Relaxed surfaces of CsRbCu2TiSnO6 (P21/m)

Miller indices refer to the conventional cell with roughly a = 5.8 Å, b = 5.7 Å, c = 12.8 Å, beta = 99.0°. A slab's termination, or an adsorbate's site, needn't be the most stable one. Unless it was free, the lattice is the bulk crystal's, which may come from another functional.

A (001) slab (2 Cs, 4 Cu, 12 O, 2 Rb, 2 Sn and 2 Ti atoms), relaxed in r2SCAN+rVV10:
24
Lattice="5.7058 0 0 0 5.8946 0 0 0 29.2432" pbc="T T F"
Rb 1.426 0.313 8.644
O 4.279 5.709 8.917
Sn 4.279 5.017 10.686
O 0.041 3.629 11.017
O 2.812 3.629 11.017
Cu 2.861 1.881 11.423
Cu 5.698 1.881 11.423
O 0.035 0.114 11.796
O 2.818 0.114 11.796
Ti 1.426 4.612 11.994
O 1.426 4.187 13.648
Cs 4.279 4.528 14.556
Cs 1.426 1.367 14.687
O 4.279 1.707 15.595
Ti 4.279 1.282 17.249
O 2.888 5.781 17.447
O 5.67 5.781 17.447
Cu 0.008 4.014 17.821
Cu 2.845 4.014 17.821
O 2.893 2.266 18.226
O 5.665 2.266 18.226
Sn 1.426 0.878 18.557
O 1.426 0.186 20.326
Rb 4.279 5.581 20.6

A (001) slab (4 Cs, 8 Cu, 24 O, 4 Rb, 4 Sn and 4 Ti atoms), relaxed in r2SCAN+rVV10 with the first 28 atoms held:
48
Lattice="5.7058 0 0 0 5.8946 0 0 0 42.0112" pbc="T T F"
O 1.426 2.222 13.847
Rb 4.279 2.472 14.558
Rb 1.426 5.35 14.574
O 4.279 5.6 15.285
Sn 4.279 5.121 17.124
O 0.033 3.693 17.381
O 2.82 3.693 17.381
Cu 0.023 1.941 17.803
Cu 2.83 1.941 17.803
O 0.034 0.182 18.235
O 2.819 0.182 18.235
Ti 1.426 4.662 18.362
O 1.426 4.195 20.003
Cs 4.279 4.515 20.942
Cs 1.426 1.379 21.07
O 4.279 1.7 22.008
Ti 4.279 1.233 23.649
O 2.887 5.712 23.776
O 5.672 5.712 23.776
Cu 2.876 3.954 24.208
Cu 5.683 3.954 24.208
O 2.886 2.202 24.63
O 5.673 2.202 24.63
Sn 1.426 0.773 24.887
O 1.426 0.294 26.726
Rb 4.279 0.545 27.437
Rb 1.426 3.423 27.454
O 4.279 3.673 28.164
Cs 1.426 4.3 8.602
O 4.279 3.546 9.047
Ti 4.279 3.021 10.668
O 2.871 1.656 10.893
O 5.688 1.656 10.893
Cu 2.916 5.805 11.315
Cu 5.642 5.805 11.315
O 2.888 4.037 11.635
O 5.671 4.037 11.635
Sn 1.426 2.63 11.992
Sn 4.279 3.265 30.019
O 0.035 1.858 30.377
O 2.818 1.858 30.377
Cu 0.063 0.089 30.697
Cu 2.79 0.089 30.697
O 0.018 4.239 31.119
O 2.835 4.239 31.119
Ti 1.426 2.874 31.344
O 1.426 2.348 32.964
Cs 4.279 1.595 33.409
